Relaxed structures: amorphous Si77Y23 oxynitride with 66% N

A learned potential made each cell by melting and quenching, and DFT then relaxed it at 0 K.

A cell of the glass, with its volume free (N40O21Si33Y10), relaxed in r2SCAN+rVV10:
104
Lattice="10.7764 0 0 0 10.7764 0 0 0 10.7764" pbc="T T T"
Si 1.227 10.591 0.061
Si 6.584 2.22 0.323
Si 4.212 6.946 0.331
Si 6.334 9.872 0.372
N 3.413 5.295 0.49
O 5.792 6.527 0.533
Si 3.742 3.442 0.634
Si 7.329 7.088 0.712
N 10.407 10.225 0.673
N 4.948 10.489 1.228
N 7.126 8.697 1.393
N 2.297 10.769 1.443
N 3.438 7.886 1.513
N 0.072 6.422 1.716
Y 10.442 3.779 1.801
Si 3.518 9.56 1.753
O 9.465 1.778 1.934
N 8.043 6.058 1.872
N 6.657 2.022 1.992
Si 5.166 1.219 2.125
N 3.954 2.513 2.125
Si 9.932 0.103 2.16
O 1.278 2.435 2.199
Y 2.143 6.315 2.544
N 8.325 10.7 2.621
Si 1.636 0.969 2.742
Si 9.475 6.662 2.705
Si 7.797 9.145 2.918
Si 8.078 1.703 2.974
O 9.306 8.303 3.037
Si 7.554 5.181 3.262
N 0.345 0.051 3.382
N 8.311 3.535 3.402
O 3.469 9.533 3.448
O 3.437 4.628 3.615
O 5.303 0.675 3.676
Si 3.705 2.904 3.776
N 6.138 5.642 3.989
N 0.283 4.437 4.058
N 2.795 1.276 4.173
N 8.862 5.916 4.213
Si 4.031 10.741 4.321
N 7.03 9.088 4.434
O 1.239 6.947 4.502
Si 9.444 4.282 4.563
Si 4.854 4.831 4.604
O 8.088 1.176 4.677
Y 0.257 9.07 4.781
N 4.958 3.165 4.897
Si 0.871 5.497 5.238
Si 7.704 10.351 5.391
O 0.812 2.152 5.651
Si 2.092 1.067 5.824
Y 6.695 7.272 5.759
O 4.583 5.822 5.946
O 4.068 10.43 5.866
N 2.201 4.639 6.009
N 9.281 9.834 5.998
Y 6.915 2.521 6.069
N 9.123 3.572 6.059
O 1.437 10.407 6.187
N 6.615 0.254 6.524
Si 1.645 3.203 6.727
N 10.713 5.743 6.712
Y 9.897 1.194 6.813
Si 3.194 5.748 6.847
N 2.859 2.052 6.954
Si 5.274 10.175 7.044
N 2.352 7.15 7.099
N 5.281 8.507 7.209
Si 9.884 4.375 7.379
N 8.278 7.633 7.386
Si 9.369 8.922 7.56
Si 0.839 6.765 7.76
N 0.492 3.341 8.002
N 6.197 3.555 8.102
N 0.096 8.215 8.136
N 8.495 2.091 8.175
Y 2.597 9.106 8.24
N 3.738 4.956 8.334
O 4.396 10.745 8.329
Si 5.427 4.984 8.386
N 8.694 4.911 8.503
N 6.292 6.372 8.556
O 9.263 10.212 8.564
Y 4.18 2.056 8.683
Si 8.068 6.551 8.675
Si 7.822 3.453 8.815
Si 5.419 7.927 8.789
O 1.284 5.951 9.284
N 1.08 0.949 9.568
Si 0.943 2.629 9.581
N 3.966 7.582 9.563
Si 2.626 5.066 9.707
O 6.194 9.028 9.767
Y 9.231 0.994 10.045
N 2.452 3.351 10.108
N 8.427 7.172 10.2
O 1.696 9.161 10.21
O 7.749 3.146 10.468
O 10.473 3.05 10.52
O 6.993 0.595 10.612
N 5.079 2.769 10.622
Y 10.555 7.95 10.598

A cell of the glass, with its volume free (N39O19Si32Y9), relaxed in r2SCAN+rVV10:
99
Lattice="10.7066 0 0 0 10.7066 0 0 0 10.7066" pbc="T T T"
N 1.744 5.435 0.239
N 7.009 10.17 0.365
N 9.867 9.344 0.455
O 0.403 1.272 0.565
O 1.756 9.805 0.573
O 7.707 7.676 0.653
N 5.989 3.116 0.835
Si 4.868 1.838 0.927
O 3.332 2.267 1.051
N 7.721 5.171 1.096
Si 0.243 10.371 1.13
N 0.034 3.996 1.775
Si 1.22 5.303 1.814
N 0.337 6.804 1.899
O 5.299 0.713 2.043
Si 7.031 3.876 1.953
Si 6.559 10.338 2.017
Y 1.664 2.229 2.306
Y 3.613 9.17 2.315
O 4.186 6.915 2.546
O 5.871 9.002 2.618
N 8.371 2.784 2.71
N 0.667 10.651 2.697
Y 6.409 6.768 2.756
O 7.797 0.114 2.941
Si 9.771 3.62 3.022
N 2.266 4.839 3.101
N 6.283 4.428 3.355
Si 3.065 6.26 3.534
Si 0.304 7.336 3.472
Si 8.253 1.405 3.82
N 2.033 7.676 3.876
O 3.618 10.431 4.022
Si 10.671 10.178 4.135
N 10.061 8.601 4.269
N 1.92 1.873 4.509
N 10.266 6.184 4.546
N 9.725 0.885 4.625
N 10.523 3.48 4.563
Si 6.775 3.74 4.822
N 7.056 1.914 4.928
N 5.932 7.136 4.943
Si 2.567 0.349 5.043
Si 0.298 1.907 5.195
N 3.381 6.04 5.263
O 1.164 10.217 5.272
Si 9.792 4.847 5.438
Y 2.166 4.073 5.473
N 8.158 4.504 5.492
Si 2.506 7.648 5.621
Si 10.066 7.543 5.684
Si 5.378 8.571 5.651
Si 5.014 5.95 5.822
N 5.462 4.21 5.933
N 6.516 9.772 6.146
Si 6.629 0.863 6.229
N 3.825 8.528 6.258
N 0.985 7.506 6.444
O 3.041 0.502 6.592
O 5.354 1.625 6.842
N 0.786 2.141 6.843
N 8.842 7.21 6.769
N 0.2 4.86 6.881
Si 4.934 3.14 7.265
Y 7.277 5.155 7.449
O 5.412 6.39 7.36
Si 2.375 1.611 7.542
N 3.233 3.093 7.455
N 7.741 0.637 7.565
O 9.086 3.061 7.725
Si 0.014 3.389 7.739
Si 1.007 6.35 7.729
Si 7.284 9.694 7.802
N 2.566 6.043 8.265
Si 9.031 7.308 8.436
Si 8.652 1.668 8.518
N 5.791 3.699 8.63
Y 4.211 7.637 8.713
O 5.844 9.58 8.655
N 8.318 8.831 8.894
O 9.994 0.919 9.005
N 10.579 6.78 8.965
O 2.298 8.814 9.002
N 2.079 0.904 9.137
N 0.586 3.301 9.336
N 8.16 6.04 9.268
Y 3.008 4.351 9.563
Si 0.601 1.622 9.69
O 7.903 2.322 9.811
Si 6.3 2.697 9.876
Si 2.668 10.112 9.886
N 5.262 1.317 10.008
Si 5.577 10.359 10.09
O 5.555 6.519 10.3
Y 9.903 4.95 10.493
Si 7.133 6.278 10.601
Y 1.085 7.629 10.564
N 4.144 9.672 10.645
Si 8.3 9.078 10.66

A cell of the glass, with its volume free (N38O20Si31Y10), relaxed in r2SCAN+rVV10:
99
Lattice="10.7764 0 0 0 10.7764 0 0 0 10.7764" pbc="T T T"
Si 9.068 3.056 0.037
Si 10.294 5.704 0.047
N 1.093 6.579 0.001
N 2.489 2.251 0.077
Si 3.465 3.623 0.104
N 3.772 7.454 0.235
N 7.816 4.119 0.325
O 10.465 4.101 0.305
N 5.115 3.102 0.419
Si 5.421 6.816 0.425
N 6.527 8.085 0.554
N 2.749 10.1 0.586
Si 0.04 7.862 0.707
O 9.642 1.774 0.943
Si 2.564 6.45 0.9
N 9.559 6.842 1.027
Si 2.839 0.997 1.087
Si 1.162 9.952 1.104
N 3.146 4.866 1.279
Y 7.47 10.232 1.589
Si 5.411 2.242 1.907
N 1.233 0.68 1.974
O 6.832 1.475 1.958
O 5.605 6.064 1.967
N 4.105 1.192 2.167
N 0.541 8.688 2.197
Si 10.42 1.225 2.273
Y 7.988 6.324 2.415
N 2.125 6.64 2.63
Si 2.632 5.035 2.888
N 9.553 10.738 2.984
O 1.518 3.892 3.089
N 5.348 3.441 3.206
Si 5.44 5.165 3.3
Si 9.964 9.121 3.287
O 10.219 2.415 3.395
N 8.448 8.34 3.418
N 9.636 5.127 3.585
Si 0.042 3.919 3.737
Si 1.684 7.903 3.693
O 2.703 9.117 3.886
Y 3.119 0.391 3.968
N 3.844 5.128 4.251
N 6.662 5.669 4.298
N 7.094 10.596 4.443
O 0.181 8.427 4.552
Si 4.535 3.404 4.731
Y 8.475 1.502 4.782
Si 7.755 9.05 4.831
N 3.353 2.346 5.072
O 2.131 7.137 5.188
Si 9.672 5.204 5.3
N 0.195 4.055 5.418
Si 3.294 6.104 5.713
Si 6.825 4.951 5.793
O 4.507 10.509 5.752
O 8.354 4.198 5.903
O 9.048 9.21 5.899
Si 6.123 10.478 5.867
N 6.507 8.715 5.955
N 5.639 3.642 6.083
N 2.025 0.242 6.188
Si 10.22 8.11 6.188
O 9.969 1.105 6.27
N 9.849 6.493 6.334
Si 2.986 1.67 6.563
Y 2.956 8.997 6.569
Si 1.222 3.997 6.74
N 4.386 7.007 6.678
N 2.533 5.078 6.809
N 6.788 1.033 6.862
Si 0.651 0.911 6.964
Si 6.073 7.466 7.044
N 1.585 2.415 7.248
N 6.818 5.933 7.156
Si 5.806 2.345 7.344
N 0.452 8.549 7.459
O 4.239 1.908 7.623
O 0.278 4.423 8.025
Y 4.601 5.066 8.131
Y 8.625 4.729 8.237
Y 1.046 6.494 8.335
Y 8.664 0.579 8.494
O 6.28 8.168 8.505
N 0.36 0.36 8.566
O 6.28 3.342 8.644
N 2.492 8.883 8.874
Si 0.875 9.53 8.859
N 9.206 2.617 9.198
O 9.804 6.109 9.327
Y 0.832 2.63 9.422
O 3.016 4.368 9.485
Si 6.467 9.061 9.895
O 4.931 9.74 9.902
N 5.657 5.569 10.066
N 7.633 10.261 10.081
Si 3.517 9.04 10.243
Si 6.288 4.045 10.417
N 0.236 9.286 10.547

A cell of the glass, with its volume free (N40O21Si33Y10), relaxed in r2SCAN+rVV10:
104
Lattice="10.8432 0 0 0 10.8432 0 0 0 10.8432" pbc="T T T"
O 4.846 3.408 0.03
N 1.591 3.354 0.25
Si 3.8 10.509 0.157
N 10.357 5.349 0.3
O 3.003 1.128 0.521
Y 3.316 5.14 0.563
O 8.225 6.724 0.631
N 0.563 7.954 0.564
O 0.351 1.01 0.771
Si 6.956 7.767 0.866
Si 2.025 8.678 1.005
Si 0.441 4.197 1.164
O 3.233 7.472 1.416
Y 6.648 0.032 1.539
Si 5.52 3.238 1.527
N 7.185 3.604 1.62
N 4.475 9.907 1.643
O 5.297 1.724 2.132
O 1.34 5.224 2.086
O 7.97 8.755 2.089
N 8.755 1.047 2.208
Si 10.479 1.388 2.243
N 10.21 3.256 2.231
N 5.919 7.546 2.328
Si 4.392 8.323 2.264
Si 8.397 2.739 2.362
N 4.583 4.407 2.43
N 1.781 9.583 2.409
Y 10.795 6.954 2.634
Y 3.06 1.077 2.788
Y 6.889 5.337 3.208
Si 7.027 8.441 3.419
N 0.707 1.197 3.549
N 9.256 5.537 3.77
Si 2.13 8.966 3.869
Si 9.845 3.948 3.969
N 3.885 8.404 4.025
N 6.441 9.934 4.014
N 8.442 2.999 4.086
Si 4.249 4.289 4.094
O 1.729 7.35 4.108
N 3.968 0.319 4.599
N 3.313 2.832 4.627
N 7.347 7.324 4.623
N 10.068 7.858 4.606
Y 7.818 0.999 4.834
Si 4.878 9.781 4.787
N 5.697 4.596 4.881
N 3.015 5.275 4.872
Si 0.575 0.387 5.001
Si 8.904 6.737 4.976
N 0.301 3.848 5.094
Si 3.039 6.98 5.08
O 9.913 10.448 5.14
Si 2.037 3.859 5.217
N 1.384 9.703 5.171
Si 10.695 9.004 5.566
Si 4.148 1.6 5.684
O 5.791 2.081 5.807
Si 5.95 3.74 6.288
N 5.002 9.412 6.391
N 0.814 0.978 6.654
N 8.782 6.559 6.739
N 3.165 7.41 6.696
N 8.665 1.091 6.794
Y 6.936 8.424 6.775
O 1.869 3.641 6.883
Si 0.231 4.141 6.882
N 7.477 4.023 6.981
O 10.655 8.525 7.187
N 3.661 1.427 7.287
N 0.51 5.737 7.272
Si 10.198 1.412 7.448
O 4.795 3.927 7.424
Si 3.817 8.836 7.432
Si 10.235 6.91 7.61
Si 2.242 0.689 7.663
Si 7.636 5.592 7.67
N 10.09 3.101 7.842
Y 2.839 5.465 7.811
O 2.486 9.869 7.824
N 6.392 6.631 7.951
Si 8.12 0.597 8.34
Si 8.372 3.344 8.336
N 7.233 10.041 8.384
O 9.849 0.393 8.806
N 4.818 8.518 8.873
Y 5.207 2.297 9.009
N 7.545 2.039 9.08
N 8.303 4.911 9.134
O 1.58 1.093 9.192
Si 5.345 6.889 9.24
N 9.987 7.119 9.312
O 4.222 5.753 9.417
Y 0.531 9.55 9.414
Si 5.959 9.725 9.444
O 1.839 6.096 9.807
N 5.127 0.214 10.079
Si 9.004 5.915 10.277
Si 0.454 6.613 10.385
N 2.488 9.558 10.503
Si 1.583 1.729 10.75
O 5.917 6.869 10.753
O 6.813 9.172 10.814

A cell of the glass, with its volume free (N40O21Si33Y10), relaxed in r2SCAN+rVV10:
104
Lattice="10.7909 0 0 0 10.7909 0 0 0 10.7909" pbc="T T T"
Y 4.463 4.162 0.032
O 3.734 8.76 0.033
N 7.292 7.629 0.184
O 9.776 7.986 0.222
O 6.045 10.098 0.22
N 3.312 2.236 0.308
O 6.631 2.833 0.722
Si 2.387 7.708 0.704
N 10.529 10.514 0.753
Si 5.817 6.966 0.881
Si 0.013 1.454 0.966
Si 4.724 9.529 1.108
O 10.773 4.758 1.285
Si 8.528 7.893 1.403
N 5.704 5.483 1.612
Y 7.292 0.761 1.718
Si 3.044 1.433 1.748
N 1.808 8.889 1.675
N 2.501 6.4 1.767
N 4.162 0.093 1.855
N 1.415 1.02 1.91
N 9.423 1.911 1.913
Y 8.211 4.212 2.015
Si 0.913 10.188 2.026
N 5.293 8.246 2.061
N 8.168 9.368 2.139
Si 1.219 5.374 2.274
N 8.736 6.521 2.304
O 1.88 3.954 2.822
Si 5.566 5.463 3.294
N 3.596 1.926 3.378
Si 4.538 0.378 3.512
N 0.525 6.266 3.614
Si 9.479 1.706 3.662
Si 9.66 6.652 3.697
Y 2.27 7.923 3.665
O 0.754 9.824 3.734
N 6.16 0.821 3.801
Si 8.325 9.39 3.815
Si 2.956 3.437 3.92
N 6.922 4.736 3.855
Si 5.442 8.458 3.872
N 8.49 2.956 4.086
N 4.269 4.526 4.076
N 9.083 0.058 4.273
N 5.121 6.832 4.311
O 9.408 8.202 4.364
N 4.258 9.651 4.361
N 0.194 1.566 4.506
Y 5.934 2.858 4.74
N 6.917 8.889 4.71
Si 10.697 10.695 4.917
Si 8.176 4.325 5.028
N 9.1 5.751 5.048
Si 4.178 5.763 5.319
N 2.239 3.5 5.481
N 2.732 6.591 5.573
Si 0.701 2.635 5.682
Y 0.456 5.622 6.065
Y 7.979 7.307 6.128
Y 5.957 10.618 6.06
O 10.416 3.704 6.171
N 7.33 3.899 6.428
N 4.581 2.029 6.495
N 0.132 10.18 6.56
O 4.849 5.062 6.672
Si 2.919 2.542 6.826
N 1.423 1.707 6.885
Si 2.824 7.176 7.145
O 7.637 0.189 7.267
N 9.912 7.381 7.313
O 1.809 8.46 7.343
Si 6.3 4.647 7.476
Si 0.141 8.702 7.467
N 4.234 7.753 7.772
Si 0.654 0.583 7.868
O 2.031 5.929 7.873
N 6.824 6.208 8.046
Si 4.818 2.132 8.242
O 9.96 1.033 8.396
N 3.222 2.818 8.526
O 4.967 0.54 8.607
Si 8.451 0.504 8.6
Si 5.547 7.204 8.641
O 6.237 8.718 8.794
Y 3.426 9.76 8.841
N 5.975 3.468 8.866
O 0.113 9.271 9.016
N 1.824 0.482 9.139
Y 8.97 6.378 9.334
N 0.056 5.235 9.402
Si 1.618 5.8 9.457
O 7.771 1.573 9.618
N 8.475 9.908 9.682
Si 2.184 2.064 9.809
Si 7.35 3.079 10.023
O 1.796 7.353 10.022
Si 7.058 9.132 10.122
O 2.62 4.879 10.242
O 5.098 6.628 10.166
Si 10.011 9.485 10.35
N 8.656 4.148 10.353
N 0.506 2.55 10.491
Si 10.437 4.061 10.533

A cell of the glass, with its volume free (N39O19Si32Y9), relaxed in r2SCAN+rVV10:
99
Lattice="10.723 0 0 0 10.723 0 0 0 10.723" pbc="T T T"
N 4.13 0.682 0.146
O 7.156 7.829 0.201
N 4.887 6.127 0.264
Si 7.659 9.39 0.4
Si 5.519 10.496 0.375
Si 0.739 2.087 0.611
N 9.285 9.536 0.641
N 4.823 8.92 0.694
N 7.6 3.83 0.899
Si 3.721 3.123 1.112
N 10.201 4.956 1.214
N 2.312 2.018 1.434
Si 2.135 8.173 1.397
N 1.969 9.862 1.415
Si 3.059 0.427 1.535
N 6.831 10.373 1.563
N 0.59 7.641 1.665
Si 9.077 3.734 1.831
N 10.282 2.362 1.899
Si 4.226 5.948 1.865
N 3.184 4.57 1.988
N 5.25 2.682 2.11
Si 6.516 3.912 2.296
Si 0.084 6.177 2.268
Si 4.529 8.93 2.394
N 3.452 7.505 2.454
Y 10.414 9.455 2.542
N 5.754 5.584 2.743
N 4.148 10.663 2.79
O 9.365 6.49 2.998
Si 6.928 10.018 3.222
N 7.981 3.806 3.257
N 5.899 8.487 3.348
Si 5.081 1.359 3.381
Si 2.221 4.449 3.441
N 1.22 5.787 3.437
Si 0.207 2.108 3.512
Si 6.403 6.883 3.605
O 0.651 0.499 3.804
N 8.447 9.553 3.838
N 6.429 0.647 4.106
N 1.192 3.294 4.196
O 9.563 2.132 4.419
O 4.143 2.197 4.397
O 3.376 4.711 4.644
Si 9.275 6.255 4.609
Si 8.653 3.481 4.791
N 7.591 6.846 4.759
Y 2.237 6.998 4.947
Si 8.411 8.372 5.054
N 9.695 4.751 5.196
N 9.955 7.644 5.319
Si 1.027 0.083 5.433
Si 4.257 3.498 5.379
Y 8.199 0.637 5.597
O 5.726 4.083 5.591
N 1.688 9.22 5.647
Si 0.566 4.227 5.734
O 2.174 1.143 5.759
O 7.954 2.832 6.069
O 1.491 5.49 6.256
N 4.187 7.872 6.342
N 10.388 0.188 6.426
O 7.98 9.074 6.469
Si 2.969 9.059 6.765
N 3.871 2.833 6.943
Si 3.06 1.338 7.094
N 0.502 3.291 7.077
Y 10.316 8.867 7.141
N 6.821 0.732 7.404
Y 6.238 2.949 7.387
Y 5.883 9.429 7.395
N 3.704 10.46 7.441
Si 4.05 7.173 7.932
N 2.405 7.925 8.076
Y 10.424 1.794 8.235
Y 2.199 4.018 8.327
O 2.099 1.515 8.432
O 4.039 5.553 8.378
O 9.136 10.496 8.841
Si 7.602 0.679 8.886
N 5.275 7.847 8.863
N 8.053 2.262 9.245
O 6.352 4.443 9.241
N 0.791 5.926 9.433
Si 1.417 7.447 9.406
O 0.395 8.896 9.359
O 9.059 4.67 9.526
Y 2.589 10.355 9.585
Si 4.802 4.909 9.786
N 6.742 10.263 9.843
Si 7.751 3.759 9.941
Si 10.177 10.127 10.128
O 0.587 3.332 10.168
N 3.875 3.615 10.219
N 0.454 0.722 10.344
Si 10.513 4.878 10.257
Si 5.544 7.654 10.509
O 2.503 7.794 10.565
